Relaxed point defects in ZnMg3InGa7Te16 (P-4)

Each is one defect in a periodic cell, named by the atoms that it adds and removes. Nearby atoms may have rearranged, and its site needn't be the most stable one. Unless it was free, the lattice is the bulk crystal's, which may come from another functional.

Mg in place of one Te atom (Ga14In2Mg7Te31Zn2, charge +4), loosely relaxed in r2SCAN:
56
Lattice="-8.7553 -8.7553 0 8.7553 -8.7553 0 0 -8.7553 11.9466" pbc="T T T"
Te 2.119 -13.251 1.343
Te -6.544 -8.849 1.535
Te -2.318 -8.626 1.513
Te 6.639 -8.621 1.535
Te 2.128 -4.173 1.493
Te -2.076 -13.215 1.604
Te -2.05 -4.451 1.626
Ga -2.334 -10.914 2.805
Ga 6.75 -10.913 2.849
Ga 2.153 -15.398 2.977
Mg 2.204 -11.353 3.241
Ga 2.152 -5.883 3.386
Te -0.152 -15.292 4.203
Te -0.178 -6.517 4.207
Te 0.192 -19.64 4.251
Te 4.445 -15.165 4.282
Te -4.502 -10.967 4.302
Te -4.274 -15.107 4.36
Te -0.159 -10.859 4.406
Te 4.567 -10.917 4.484
Mg 4.379 -17.441 5.938
Mg -0.032 -21.8 5.983
In 0.018 -17.452 5.97
Mg -0.026 -13.2 6.017
Ga 4.377 -13.188 6.018
Ga -4.328 -12.979 6.009
Mg -4.386 -17.32 6.08
In 0.061 -8.573 6.086
Te 2.282 -13.16 7.585
Te -6.456 -13.123 7.57
Te -2.263 -12.983 7.636
Te 6.453 -13.028 7.604
Te -2.163 -17.55 7.691
Te 2.205 -17.301 7.678
Te -2.192 -8.806 7.668
Te 2.211 -8.607 7.777
Ga 2.185 -19.597 8.891
Ga 6.56 -15.286 8.948
Ga -2.224 -15.266 8.966
Ga 2.215 -10.932 9.019
Te -0.11 -19.743 10.247
Te 0.056 -24.017 10.34
Te 4.447 -19.683 10.285
Te -4.268 -19.602 10.331
Te -4.503 -15.388 10.282
Te 4.26 -15.425 10.296
Te -0.079 -10.961 10.349
Te 0.062 -15.263 10.351
Ga 5.007 -17.554 11.515
Zn -0.665 -17.518 11.478
Ga -0.131 -21.85 11.823
Mg -4.313 -21.902 11.905
Zn -8.665 -17.493 11.869
Ga -4.462 -17.481 11.872
Mg -4.213 -13.177 11.88
Ga -0.023 -13.106 11.913

Mg in place of one Te atom (Ga14In2Mg7Te31Zn2, charge -2), relaxed in r2SCAN:
56
Lattice="-8.7553 -8.7553 0 8.7553 -8.7553 0 0 -8.7553 11.9466" pbc="T T T"
Ga -4.393 -8.736 0.029
Ga 0.093 -4.417 0.032
Mg 4.298 -4.46 0.073
Zn 0.312 -8.88 0.212
Ga 4.08 -9.025 0.338
Te 2.114 -12.942 1.44
Te -2.198 -8.653 1.435
Te -6.577 -8.704 1.532
Te 6.605 -8.707 1.465
Te -2.06 -13.145 1.556
Te -2.069 -4.419 1.57
Te 2.077 -4.576 1.71
Mg 2.058 -9.651 2.069
Ga -2.179 -10.844 2.842
Ga 2.149 -15.192 2.918
Ga 6.675 -10.877 2.873
Ga 2.02 -7.086 2.947
Te -0.136 -15.245 4.207
Te 0.128 -10.775 4.213
Te 0.141 -19.682 4.291
Te 4.416 -15.158 4.277
Te -4.385 -15.149 4.346
Te -4.373 -10.962 4.315
Te 4.367 -10.896 4.271
Te -0.274 -6.453 4.371
Mg 4.41 -17.442 5.943
Ga -4.276 -13.103 5.934
Mg 0.05 -13.059 5.909
Ga 4.386 -13.061 5.919
Mg -4.318 -17.368 5.952
In 0.057 -17.446 5.951
In -0.043 -8.595 6.045
Mg -0.022 -21.832 6.075
Te -6.397 -13.147 7.541
Te 2.297 -13.166 7.551
Te -2.181 -13.058 7.588
Te -2.138 -17.565 7.677
Te 2.238 -17.398 7.683
Te 6.398 -13.051 7.66
Te -2.225 -8.853 7.748
Te 2.228 -8.687 7.678
Ga 2.256 -19.72 9.006
Ga -2.099 -15.302 9.038
Ga 2.229 -10.95 9.021
Ga 6.414 -15.337 9.109
Te -0.092 -19.744 10.229
Te 0.03 -24.054 10.346
Te 4.529 -19.621 10.277
Te -4.428 -15.424 10.311
Te -4.31 -19.647 10.439
Te -0.012 -11 10.414
Te 0.105 -15.35 10.472
Te 4.238 -15.545 10.55
Ga -0.036 -21.836 11.804
Mg -4.295 -13.115 11.835
Zn 0.006 -8.753 11.925

Mg in place of one Te atom (Ga14In2Mg7Te31Zn2, charge -1, atomic moments summing to 0.5 μB), relaxed in r2SCAN:
56
Lattice="-8.7553 -8.7553 0 8.7553 -8.7553 0 0 -8.7553 11.9466" pbc="T T T"
Ga 0.074 -4.375 0.042
Zn 0.072 -8.765 0.118
Mg 4.299 -4.474 0.065
Ga 4.118 -9.07 0.26
Te 2.137 -12.942 1.465
Te -6.536 -8.696 1.532
Te 6.577 -8.711 1.47
Te -2.239 -8.644 1.525
Te -2.064 -13.159 1.567
Te -2.077 -4.427 1.577
Te 2.069 -4.549 1.701
Mg 2.126 -9.658 2.053
Ga 2.167 -15.196 2.943
Ga -2.171 -10.887 2.885
Ga 6.677 -10.886 2.881
Ga 1.937 -7.048 2.888
Te -0.135 -15.257 4.201
Te 0.16 -10.775 4.197
Te 0.157 -19.686 4.273
Te -4.447 -15.199 4.322
Te 4.425 -15.145 4.312
Te -4.375 -10.998 4.335
Te 4.374 -10.908 4.287
Te -0.298 -6.461 4.358
In 0.065 -17.46 5.944
Ga -4.331 -13.155 5.933
Mg 0.053 -13.065 5.892
Ga 4.366 -13.059 5.949
Mg -4.317 -17.388 5.971
Mg -4.333 -8.702 5.953
In -0.016 -8.598 6.037
Mg -0.034 -21.83 6.05
Te -6.435 -13.15 7.565
Te 2.283 -13.154 7.568
Te -2.205 -13.091 7.55
Te -2.123 -17.59 7.678
Te 2.243 -17.387 7.682
Te 6.402 -13.055 7.658
Te -2.196 -8.851 7.739
Te 2.233 -8.666 7.693
Ga 2.317 -19.696 8.999
Ga -2.107 -15.323 9.018
Ga 2.225 -10.928 9.027
Ga 6.422 -15.339 9.099
Te 4.608 -19.65 10.236
Te 0.006 -19.676 10.345
Te -4.423 -15.425 10.302
Te 0.032 -24.019 10.356
Te -4.296 -19.66 10.425
Te -0.021 -10.973 10.415
Te 4.247 -15.562 10.541
Te 0.124 -15.314 10.453
Mg -4.291 -13.116 11.832
Zn 0.005 -26.237 11.943
Ga -0.018 -21.839 11.858
Ga -4.381 -17.5 11.935

Zn in place of one Te atom (Ga14In2Mg6Te31Zn3, charge +2), relaxed in r2SCAN:
56
Lattice="-8.7553 -8.7553 0 8.7553 -8.7553 0 0 -8.7553 11.9466" pbc="T T T"
Ga -0.072 -13.187 0.032
Ga -4.311 -8.664 0.012
Zn 0.01 -8.655 0.04
Mg 4.296 -13.083 0.12
Te -6.511 -8.861 1.503
Te 2.267 -8.73 1.507
Te 6.595 -8.662 1.51
Te -2.034 -4.427 1.523
Te -2.146 -13.203 1.605
Te -2.183 -8.658 1.564
Te 2.164 -4.165 1.567
Te 1.975 -13.19 1.673
Ga 6.715 -10.936 2.886
Ga 2.207 -6.462 2.881
Ga -2.152 -10.94 2.957
Ga 1.999 -15.463 3.095
Te 4.379 -11.08 4.186
Te 0.145 -10.943 4.242
Te -0.103 -6.561 4.15
Te 0.167 -19.588 4.282
Te -4.28 -15.157 4.3
Te 4.376 -15.243 4.308
Te -4.423 -10.999 4.336
Te -0.249 -15.572 4.523
Mg 3.961 -8.776 5.578
Mg -8.614 -13.124 5.807
Mg 0.058 -13.209 5.892
Ga 4.351 -13.113 5.865
In -0.06 -8.726 5.922
Mg 4.253 -17.478 5.993
Ga -4.411 -13.082 5.965
In -0.544 -17.869 6.459
Te 6.548 -13.101 7.43
Te -2.241 -12.972 7.525
Te -6.456 -13.172 7.61
Te 2.344 -13.142 7.558
Te 2.188 -8.564 7.633
Te 2.024 -17.429 7.663
Te -2.235 -8.791 7.66
Zn -1.898 -19.273 8.411
Ga 2.251 -10.867 8.877
Ga 2.282 -19.636 8.965
Ga 6.547 -15.31 9.024
Ga -2.194 -14.744 9.389
Te -4.154 -19.463 10.197
Te 4.258 -15.364 10.298
Te -4.504 -15.345 10.317
Te 0.015 -10.917 10.304
Te 0.066 -24.013 10.353
Te 0.003 -19.675 10.424
Te 4.478 -19.614 10.4
Te 0.138 -15.228 10.374
Mg -4.327 -21.813 11.848
Zn -8.722 -17.485 11.905
Ga 4.435 -17.458 11.912
Ga 0.086 -13.016 11.927

Zn in place of one Te atom (Ga14In2Mg6Te31Zn3, charge -2), relaxed in r2SCAN:
56
Lattice="-8.7553 -8.7553 0 8.7553 -8.7553 0 0 -8.7553 11.9466" pbc="T T T"
Ga -4.4 -8.774 0.02
Ga 0.059 -4.39 0.014
Mg 4.318 -4.448 0.039
Zn 0.069 -8.905 0.08
Ga 4.212 -8.939 0.209
Zn 2.077 -8.57 1.289
Te 2.105 -13.017 1.541
Te -6.567 -8.792 1.542
Te -2.236 -8.697 1.489
Te 6.603 -8.733 1.498
Te -2.086 -13.194 1.581
Te -2.073 -4.444 1.584
Te 2.081 -4.374 1.663
Ga 2.147 -15.274 2.917
Ga -2.167 -10.913 2.908
Ga 6.659 -10.924 2.92
Ga 2.067 -6.832 2.955
Te -0.129 -15.298 4.241
Te 0.151 -10.841 4.19
Te 0.155 -19.686 4.297
Te 4.402 -15.208 4.322
Te -4.398 -10.998 4.344
Te 4.372 -10.97 4.304
Te -4.395 -15.169 4.377
Te -0.225 -6.483 4.359
Mg 0.029 -13.065 5.9
Ga 4.392 -13.089 5.938
Mg -0.004 -21.849 6.049
In 0.034 -17.478 5.994
Mg 4.387 -17.482 5.984
Mg -4.338 -17.44 5.957
Ga -4.324 -13.114 5.975
In -0.031 -8.689 5.989
Te -6.429 -13.165 7.59
Te 2.289 -13.174 7.557
Te -2.214 -13.07 7.582
Te 6.433 -13.037 7.629
Te -2.168 -17.582 7.706
Te 2.215 -17.422 7.731
Te -2.201 -8.838 7.728
Te 2.207 -8.687 7.672
Ga -2.16 -15.293 9.025
Ga 2.212 -10.95 9.012
Ga 2.238 -19.728 9.056
Ga 6.505 -15.305 9.056
Te -0.113 -19.81 10.286
Te 4.529 -19.665 10.312
Te -4.46 -15.436 10.342
Te 0.064 -24.068 10.379
Te -4.303 -19.651 10.396
Te 0.04 -15.323 10.44
Te -0.05 -10.988 10.383
Te 4.32 -15.495 10.453
Ga -0.007 -21.893 11.896
Mg -4.346 -13.145 11.908
Zn 0.004 -8.779 11.935

Zn in place of one Te atom (Ga14In2Mg6Te31Zn3, charge -4), loosely relaxed in r2SCAN:
56
Lattice="-8.7553 -8.7553 0 8.7553 -8.7553 0 0 -8.7553 11.9466" pbc="T T T"
Ga 4.438 -8.714 0.029
Ga -4.419 -8.675 0.073
Mg 4.392 -13.06 0.244
Te -2.056 -13.227 1.505
Te -6.632 -8.886 1.516
Te -2.132 -8.772 1.51
Te 2.224 -8.786 1.509
Te 6.593 -8.617 1.586
Te -1.939 -4.379 1.577
Te 2.214 -4.28 1.551
Te 2.007 -13.109 1.651
Ga -2.107 -11.006 2.935
Ga 2.243 -6.549 2.931
Ga 2.145 -15.453 3.015
Ga 6.722 -10.902 2.981
Te 4.594 -15.61 3.918
Te 4.392 -11.158 4.094
Te -0.062 -6.543 4.235
Te 0.218 -19.646 4.299
Te -4.297 -15.381 4.347
Te -4.356 -11.17 4.299
Te 0.12 -10.993 4.34
Te -0.008 -15.429 4.496
Ga 4.087 -13.436 5.755
Mg 4.321 -9.05 5.834
Mg -4.37 -8.838 5.797
Mg -0.02 -21.844 5.962
Ga -4.34 -13.269 5.979
In -0.035 -8.738 5.995
Mg -0.004 -13.192 6.128
In -0.308 -17.696 6.436
Te 6.408 -13.095 7.47
Zn -2.655 -17.554 7.628
Te 2.351 -17.423 7.62
Te -6.466 -13.153 7.599
Te -2.267 -8.847 7.648
Te 2.204 -8.566 7.607
Te -2.325 -13.258 7.662
Te 2.14 -13.065 7.887
Ga 6.532 -15.262 8.901
Ga 2.331 -19.633 8.962
Ga 2.131 -10.787 9.027
Ga -2.295 -15.668 9.067
Te 0.049 -24.011 10.295
Te 0.018 -19.646 10.307
Te -4.257 -19.424 10.27
Te 4.318 -15.376 10.354
Te 0.04 -15.211 10.378
Te -0.115 -10.824 10.406
Te 4.513 -19.629 10.458
Te -4.525 -15.274 10.58
Mg -4.312 -21.771 11.827
Ga 0.042 -21.848 11.845
Zn -0.059 -26.158 11.911
Zn 0.017 -17.416 11.858
Ga 0.11 -13.05 11.878

Zn in place of one Te atom (Ga14In2Mg6Te31Zn3, charge -3, atomic moments summing to 0.6 μB), relaxed in r2SCAN:
56
Lattice="-8.7553 -8.7553 0 8.7553 -8.7553 0 0 -8.7553 11.9466" pbc="T T T"
Ga -4.423 -8.668 0.034
Ga 4.421 -8.72 0.019
Mg 4.372 -13.061 0.216
Te -2.063 -13.221 1.511
Te -6.593 -8.863 1.549
Te 2.223 -8.778 1.522
Te -2.184 -8.725 1.525
Te 6.592 -8.66 1.565
Te -1.96 -4.402 1.56
Te 2.205 -4.266 1.561
Te 1.995 -13.083 1.656
Ga -2.134 -10.986 2.92
Ga 2.243 -6.532 2.929
Ga 2.087 -15.395 3.014
Ga 6.712 -10.94 2.966
Te 4.345 -11.167 4.128
Te 4.479 -15.377 4.179
Te -0.074 -6.563 4.224
Te 0.191 -19.654 4.297
Te -4.29 -15.354 4.332
Te -4.363 -11.152 4.325
Te 0.104 -10.985 4.319
Te -0.076 -15.488 4.471
Ga 4.329 -13.248 5.846
Mg 4.327 -8.992 5.834
Mg -4.391 -8.837 5.845
Mg -8.712 -13.114 5.927
Ga -4.347 -13.258 6.004
Mg -0.053 -13.221 6.036
In -0.047 -8.749 5.997
In -0.343 -17.733 6.456
Te 6.475 -13.092 7.499
Te 2.312 -17.443 7.631
Te -6.476 -13.169 7.635
Te 2.281 -13.109 7.624
Te 2.204 -8.587 7.592
Zn -2.681 -17.589 7.669
Te -2.302 -13.285 7.669
Te -2.276 -8.856 7.654
Ga 6.525 -15.309 8.943
Ga 2.234 -10.835 8.948
Ga 2.303 -19.641 8.99
Ga -2.326 -15.682 9.087
Te -4.191 -19.436 10.237
Te 0.057 -24.035 10.299
Te -0.01 -19.633 10.329
Te 4.517 -19.626 10.444
Te 4.296 -15.367 10.354
Te 0.038 -15.223 10.363
Te -0.013 -10.898 10.357
Te -4.579 -15.267 10.551
Ga 0.029 -21.853 11.842
Mg -4.308 -21.766 11.841
Zn 8.737 -17.456 11.894
Zn 0.018 -17.405 11.88
Ga 0.119 -13.092 11.878

Ga in place of one Te atom (Ga15In2Mg6Te31Zn2, charge +1), relaxed in r2SCAN:
56
Lattice="-8.7553 -8.7553 0 8.7553 -8.7553 0 0 -8.7553 11.9466" pbc="T T T"
Ga -4.391 -8.691 0.034
Mg 4.328 -13.069 0.092
Zn 0.054 -8.598 0.116
Te 6.588 -8.672 1.51
Te -2.028 -4.413 1.516
Te 2.198 -4.142 1.53
Te -2.154 -13.197 1.56
Te 1.964 -13.089 1.599
Te -6.557 -8.868 1.551
Te -2.217 -8.7 1.578
Te 2.299 -8.73 1.598
Ga 6.681 -10.944 2.883
Ga 2.229 -6.41 2.88
Ga 2.033 -15.388 2.999
Ga -2.161 -10.959 2.972
Te 0.183 -19.715 4.207
Te 4.371 -11.181 4.19
Te -0.09 -6.551 4.152
Te 4.38 -15.255 4.273
Te -4.287 -15.176 4.308
Te 0.111 -10.996 4.305
Te -0.205 -15.515 4.407
Te -4.38 -11.104 4.422
Mg 3.743 -8.831 5.379
Mg 4.311 -17.506 5.937
Ga 4.384 -13.19 5.924
In -0.065 -8.726 5.924
Mg 0.047 -4.4 5.895
Mg -0.036 -13.249 5.993
Ga -4.327 -13.184 6.09
In -0.311 -17.827 6.198
Te 6.499 -13.093 7.515
Te 2.108 -17.356 7.632
Te -6.481 -13.127 7.629
Te 2.319 -13.13 7.565
Te 2.205 -8.552 7.605
Te -2.249 -13.463 7.699
Te -2.23 -8.852 7.654
Ga -1.742 -17.966 8.552
Ga 2.275 -10.848 8.887
Ga 2.259 -19.577 8.953
Ga 6.516 -15.327 8.956
Ga -2.22 -15.625 9.352
Te -4.127 -19.415 10.165
Te 0.032 -24.011 10.325
Te 4.252 -15.377 10.296
Te 0.024 -10.9 10.296
Te 4.468 -19.59 10.378
Te -0.038 -19.511 10.37
Te -4.569 -15.344 10.459
Te 0.152 -15.209 10.485
Mg -4.32 -21.789 11.779
Ga -0.1 -21.917 11.915
Zn -8.723 -17.48 11.901
Ga 4.42 -17.456 11.922
Ga 0.086 -13.008 11.919

Ga in place of one Te atom (Ga15In2Mg6Te31Zn2, charge +3), relaxed in r2SCAN:
56
Lattice="-8.7553 -8.7553 0 8.7553 -8.7553 0 0 -8.7553 11.9466" pbc="T T T"
Ga -0.065 -13.197 0.029
Mg 4.311 -13.116 0.036
Ga -4.314 -8.714 0.021
Zn -0.006 -8.677 0.076
Te -6.522 -8.836 1.498
Te 2.243 -8.749 1.543
Te 6.566 -8.684 1.494
Te -2.071 -4.474 1.519
Te -2.122 -13.221 1.628
Te 2.023 -13.095 1.611
Te -2.203 -8.676 1.586
Te 2.134 -4.171 1.585
Ga 6.594 -10.959 2.823
Ga 2.183 -6.467 2.897
Ga 2.115 -15.368 2.958
Ga -2.161 -10.953 2.976
Te 0.105 -19.769 4.195
Te 4.334 -11.107 4.207
Te -0.122 -6.594 4.175
Te -0.209 -15.44 4.297
Te -4.297 -15.156 4.301
Te 4.401 -15.25 4.317
Te 0.135 -10.951 4.257
Te -4.436 -11.008 4.356
Mg 3.874 -8.775 5.535
In 0.087 -17.675 5.941
Mg 0.067 -13.186 5.924
Ga 4.337 -13.133 5.891
Mg 0.086 -4.457 5.897
Mg 4.33 -17.486 6.001
Ga -4.421 -13.095 5.976
In -0.043 -8.749 5.953
Te 6.513 -13.123 7.484
Te -2.247 -13.022 7.528
Te -6.468 -13.188 7.624
Te 2.332 -13.176 7.584
Te -2.212 -8.815 7.697
Te 2.198 -8.604 7.665
Te 2.11 -17.378 7.774
Ga -1.955 -19.115 8.32
Ga 2.236 -10.906 8.918
Ga 2.24 -19.694 9.003
Ga 6.538 -15.338 9.063
Ga -2.198 -14.781 9.402
Te -4.194 -19.547 10.273
Te -4.506 -15.413 10.298
Te 4.247 -15.391 10.332
Te -0.019 -10.938 10.309
Te 0.067 -24.026 10.364
Te -0.027 -19.685 10.439
Te 4.472 -19.617 10.365
Te 0.124 -15.248 10.412
Mg -4.335 -21.874 11.916
Ga 4.389 -17.495 11.923
Ga 0.056 -13.023 11.942
Zn 0.018 -8.748 11.893

Ga in place of one Te atom (Ga15In2Mg6Te31Zn2, charge +5), loosely relaxed in r2SCAN:
56
Lattice="-8.7553 -8.7553 0 8.7553 -8.7553 0 0 -8.7553 11.9466" pbc="T T T"
Te 2.112 -13.219 1.392
Te -2.301 -8.635 1.524
Te 6.607 -8.629 1.541
Te 2.117 -4.123 1.486
Te -2.077 -13.256 1.588
Te -6.563 -8.831 1.555
Te -2.04 -4.503 1.617
Ga -2.32 -10.949 2.743
Ga 6.723 -10.946 2.776
Ga 2.145 -15.441 3.064
Ga 2.182 -11.49 3.289
Ga 2.143 -5.85 3.364
Te -0.185 -15.291 4.21
Te -0.183 -6.511 4.187
Te 0.09 -19.65 4.279
Te 4.459 -15.179 4.289
Te -4.279 -15.098 4.318
Te -4.428 -10.968 4.313
Te 4.454 -10.981 4.432
Te -0.062 -10.884 4.37
Mg -0.058 -21.821 6.001
Mg 4.4 -17.452 5.953
In -0.008 -17.447 5.985
Mg -4.426 -17.297 6.028
Ga -4.332 -13.005 5.999
Ga 4.325 -13.265 6.074
Mg -0.012 -13.246 6.062
In 0.125 -8.52 6.089
Te -6.462 -13.132 7.554
Te -2.279 -12.989 7.632
Te 6.426 -13.026 7.614
Te -2.146 -8.823 7.647
Te -2.214 -17.551 7.664
Te 2.2 -17.309 7.657
Te 2.262 -13.177 7.652
Te 2.242 -8.601 7.794
Ga 2.178 -19.604 8.869
Ga 6.569 -15.302 8.95
Ga -2.259 -15.273 8.971
Ga 2.218 -10.921 9.047
Te -0.122 -19.729 10.221
Te 0.08 -24.011 10.344
Te 4.443 -19.679 10.257
Te -4.531 -15.382 10.323
Te 4.258 -15.44 10.279
Te 0.049 -15.266 10.33
Te -0.09 -10.942 10.347
Te -4.265 -19.597 10.356
Ga 4.988 -17.561 11.511
Zn -0.661 -17.506 11.476
Ga -0.174 -21.823 11.786
Zn -8.684 -17.485 11.881
Ga -4.464 -17.487 11.903
Mg 4.421 -13.165 11.896
Mg -4.183 -13.144 11.869
Ga -0.019 -13.1 11.891

Ga in place of one Te atom (Ga15In2Mg6Te31Zn2, charge -3), relaxed in r2SCAN:
56
Lattice="-8.7553 -8.7553 0 8.7553 -8.7553 0 0 -8.7553 11.9466" pbc="T T T"
Ga -4.369 -8.831 0.051
Ga 4.29 -8.729 0.075
Ga 0.005 -4.407 0.052
Zn 0.277 -9.111 0.387
Te 6.668 -8.568 1.339
Te 2.059 -13.156 1.547
Te -2.136 -13.249 1.565
Te -6.509 -8.891 1.613
Te -2.196 -8.776 1.56
Ga 2.394 -8.78 1.606
Te -2.16 -4.349 1.604
Te 2.091 -4.307 1.653
Ga 6.288 -10.714 2.748
Ga 2.256 -6.713 2.911
Ga 2.212 -15.363 2.998
Ga -2.231 -10.996 2.957
Te 3.751 -10.41 3.538
Te -0.265 -19.695 4.265
Te -0.123 -15.329 4.255
Te 0.05 -10.981 4.273
Te -0.08 -6.534 4.27
Te -4.287 -15.124 4.442
Te 4.379 -15.095 4.403
Te -4.415 -11.007 4.454
Ga 4.47 -12.518 5.843
Mg 4.337 -8.804 5.79
In -0.014 -8.729 5.947
In -0.035 -17.52 5.975
Mg 4.396 -17.37 5.972
Mg 0.055 -13.17 6.029
Mg 8.686 -13.138 6.006
Ga -4.311 -13.111 6.079
Te -6.479 -13.155 7.583
Te 2.317 -13.223 7.602
Te 2.221 -8.76 7.632
Te -2.254 -17.644 7.653
Te 2.162 -17.455 7.687
Te 6.549 -13.171 7.7
Te -2.207 -13.149 7.701
Te -2.175 -8.904 7.69
Ga 6.643 -15.368 9.024
Ga 2.171 -11.041 8.984
Ga 2.2 -19.72 9.061
Ga -2.15 -15.419 9.096
Te 4.475 -19.629 10.345
Te 4.348 -15.448 10.292
Te 0.174 -24.131 10.378
Te -0.084 -19.785 10.412
Te -4.316 -19.657 10.364
Te -4.468 -15.484 10.383
Te -0.058 -11.01 10.408
Te 0.036 -15.429 10.61
Ga -0.024 -21.978 11.899
Zn -8.615 -17.576 11.923
Mg -4.402 -13.154 11.908
Mg 4.304 -13.211 11.92

Ga in place of one Te atom (Ga15In2Mg6Te31Zn2, charge +2, atomic moments summing to 0.6 μB), relaxed in r2SCAN:
56
Lattice="-8.7553 -8.7553 0 8.7553 -8.7553 0 0 -8.7553 11.9466" pbc="T T T"
Ga -0.037 -13.212 0.034
Mg 4.336 -13.099 0.001
Ga -4.322 -8.698 0.034
Zn 0.016 -8.691 0.055
Te -6.509 -8.83 1.523
Te 2.265 -8.765 1.521
Te 6.568 -8.702 1.508
Te -2.062 -4.468 1.508
Te -2.113 -13.215 1.607
Te 2.063 -13.122 1.599
Te -2.185 -8.674 1.567
Te 2.144 -4.198 1.593
Ga 6.686 -10.978 2.874
Ga 2.2 -6.498 2.896
Ga 2.101 -15.371 3.018
Ga -2.155 -10.951 2.958
Te 4.386 -11.093 4.237
Te 0.15 -10.919 4.223
Te -0.105 -6.55 4.169
Te 0.128 -19.589 4.274
Te -0.183 -15.398 4.309
Te 4.422 -15.254 4.324
Te -4.276 -15.18 4.302
Te -4.428 -11.013 4.337
Mg 4.119 -8.785 5.668
Mg -8.627 -13.109 5.831
Mg 0.088 -13.164 5.88
Ga 4.368 -13.14 5.898
In -0.032 -8.719 5.925
Mg 4.231 -17.494 6.004
Ga -4.402 -13.102 5.955
In -0.572 -17.595 6.202
Te 6.552 -13.155 7.476
Te -2.225 -13.015 7.513
Te 1.953 -17.433 7.626
Te -6.452 -13.195 7.601
Te 2.339 -13.171 7.575
Te -2.224 -8.827 7.648
Te 2.221 -8.615 7.638
Ga -2.019 -19.183 8.432
Ga 2.232 -19.647 8.925
Ga 2.204 -10.906 8.912
Ga 6.546 -15.37 9.048
Ga -2.164 -14.802 9.359
Te -4.273 -19.568 10.331
Te 4.46 -19.608 10.319
Te -4.477 -15.417 10.276
Te 4.246 -15.409 10.299
Te -0.031 -10.944 10.331
Te 0.077 -24.053 10.363
Te 0.003 -19.713 10.45
Te 0.155 -15.264 10.386
Zn -8.729 -17.505 11.928
Ga 4.416 -17.505 11.901
Mg 4.413 -13.16 11.919
Ga 0.073 -13.053 11.94

Ga in place of one Te atom (Ga15In2Mg6Te31Zn2, charge +4, atomic moments summing to 0.5 μB), relaxed in r2SCAN:
56
Lattice="-8.7553 -8.7553 0 8.7553 -8.7553 0 0 -8.7553 11.9466" pbc="T T T"
Te 2.111 -13.177 1.454
Te -2.299 -8.644 1.527
Te 2.116 -4.168 1.491
Te -2.077 -13.228 1.597
Te -6.562 -8.807 1.559
Te 6.592 -8.653 1.562
Te -2.078 -4.48 1.618
Ga -2.275 -10.936 2.818
Ga 2.207 -10.846 2.823
Ga 6.662 -10.955 2.864
Ga 2.139 -15.382 3.046
Ga 2.152 -5.909 3.359
Te -0.182 -15.318 4.225
Te -0.176 -6.541 4.19
Te 0.114 -19.67 4.258
Te 4.438 -15.191 4.313
Te -4.279 -15.131 4.347
Te -4.451 -10.984 4.308
Te 4.423 -10.984 4.437
Te -0.032 -10.917 4.357
Mg -0.047 -21.838 5.983
In -0.004 -17.486 5.983
Mg 4.384 -17.474 5.959
Mg -4.404 -17.368 6.039
Mg 0.029 -13.241 6.03
Ga 4.322 -13.228 6.044
Ga -4.33 -13.011 6
In 0.078 -8.616 6.049
Te -6.461 -13.142 7.56
Te -2.255 -13.002 7.613
Te 6.436 -13.037 7.6
Te -2.197 -17.566 7.687
Te 2.194 -17.321 7.674
Te 2.277 -13.19 7.661
Te -2.165 -8.828 7.661
Te 2.213 -8.605 7.767
Ga 2.184 -19.615 8.892
Ga -2.246 -15.277 8.969
Ga 6.576 -15.302 8.95
Ga 2.211 -10.917 9.032
Te -0.104 -19.756 10.256
Te 4.461 -19.706 10.263
Te 4.269 -15.451 10.292
Te -4.523 -15.4 10.305
Te 0.047 -15.266 10.346
Te 0.072 -24.022 10.361
Te -4.279 -19.601 10.354
Te -0.082 -10.947 10.369
Ga 4.971 -17.582 11.534
Zn -0.646 -17.523 11.486
Ga -0.102 -21.85 11.851
Zn -8.699 -17.486 11.905
Ga -4.463 -17.49 11.906
Mg -4.263 -13.177 11.897
Mg 4.434 -13.163 11.902
Ga -0.043 -13.105 11.916

Ga in place of one Te atom (Ga15In2Mg6Te31Zn2, charge -4, atomic moments summing to 0.6 μB), relaxed in r2SCAN:
56
Lattice="-8.7553 -8.7553 0 8.7553 -8.7553 0 0 -8.7553 11.9466" pbc="T T T"
Ga -4.367 -8.834 0.067
Ga 4.29 -8.73 0.091
Zn 0.274 -9.097 0.364
Te 6.669 -8.584 1.357
Te 2.037 -13.155 1.509
Te -2.147 -13.229 1.577
Te -6.511 -8.891 1.623
Te -2.198 -8.789 1.576
Ga 2.376 -8.765 1.614
Te -2.162 -4.329 1.614
Te 2.089 -4.297 1.633
Ga 6.254 -10.731 2.776
Ga 2.275 -6.678 2.893
Ga 2.216 -15.34 2.974
Ga -2.283 -11.007 2.99
Te 3.702 -10.377 3.551
Te -0.249 -19.701 4.269
Te -0.11 -15.324 4.26
Te 0.026 -10.99 4.276
Te -0.06 -6.528 4.276
Te -4.278 -15.078 4.439
Te 4.381 -15.065 4.386
Te -4.464 -10.975 4.507
Mg 4.327 -8.763 5.752
Ga 4.458 -12.499 5.858
In -0.012 -8.737 5.941
In -0.025 -17.529 5.971
Mg 4.389 -17.324 5.964
Mg 0.051 -13.168 6.038
Mg 8.684 -13.134 6.015
Ga -4.325 -13.091 6.109
Te -2.277 -17.675 7.603
Te 2.307 -13.21 7.623
Te -6.489 -13.138 7.617
Te 2.238 -8.755 7.601
Te 2.173 -17.435 7.679
Te -2.201 -13.194 7.722
Te 6.553 -13.202 7.714
Te -2.186 -8.91 7.668
Ga 6.683 -15.404 9.045
Ga 2.184 -11.012 8.995
Ga 2.206 -19.684 9.079
Ga -2.131 -15.491 9.101
Te 4.374 -15.447 10.306
Te 0.226 -24.217 10.351
Te -4.295 -19.651 10.368
Te -0.074 -19.721 10.402
Te 4.489 -19.627 10.351
Te -4.445 -15.485 10.403
Te -0.028 -10.982 10.398
Te 0.066 -15.579 10.573
Ga -0.063 -21.997 11.82
Zn -8.619 -17.595 11.921
Ga -0.01 -13.225 11.93
Mg 4.31 -13.205 11.94
Mg -4.395 -13.147 11.934
